Relaxed crystal structures

Na2SeI6 (R-3), relaxed in r2SCAN+rVV10:
{"group": "R-3", "cell": {"a": 7.596, "c": 19.548}, "sites": [["Na", "6c", 0, 0, 0.3185], ["Se", "3a", 0, 0, 0], ["I", "18f", 0.0313, 0.3157, 0.0858]]}

IrSeI (Pnma), relaxed in r2SCAN+rVV10:
{"group": "Pbnm", "cell": {"a": 6.21, "b": 12.804, "c": 3.765}, "sites": [["Ir", "4c", 0.0027, 0.8775, 0.25], ["Se", "4c", 0.1991, 0.0442, 0.25], ["I", "4c", 0.7114, 0.1896, 0.25]]}

IrSeI (Pmmn), relaxed in r2SCAN+rVV10:
{"group": "Pmmn", "origin": 2, "cell": {"a": 3.824, "b": 4.868, "c": 8.528}, "sites": [["Ir", "2a", 0.25, 0.25, 0.1264], ["Se", "2b", 0.25, 0.75, 0.0595], ["I", "2b", 0.25, 0.75, 0.6528]]}
